Relaxed surfaces of TaLaNi2Si2 (P63/mmc)

Miller indices refer to the conventional cell with roughly a = 4.1 Å, c = 14.2 Å. A slab's termination, or an adsorbate's site, needn't be the most stable one. Unless it was free, the lattice is the bulk crystal's, which may come from another functional.

A (0001) slab (2 La, 4 Ni, 4 Si and 2 Ta atoms), relaxed in r2SCAN with the first 4 atoms held:
12
Lattice="4.0543 0 0 -2.0272 3.5111 0 0 0 27.7584" pbc="T T F"
Ta 0 0 11.376
Ni 2.027 1.17 12.519
Si 0 2.341 12.826
La 0 0 14.933
La 0 0 7.959
Si 2.027 1.17 9.865
Ni 0 2.341 10.235
Si 0 2.341 17.051
Ni 2.027 1.17 17.32
Ta 0 0 18.55
Ni 0 2.341 19.614
Si 2.027 1.17 19.87
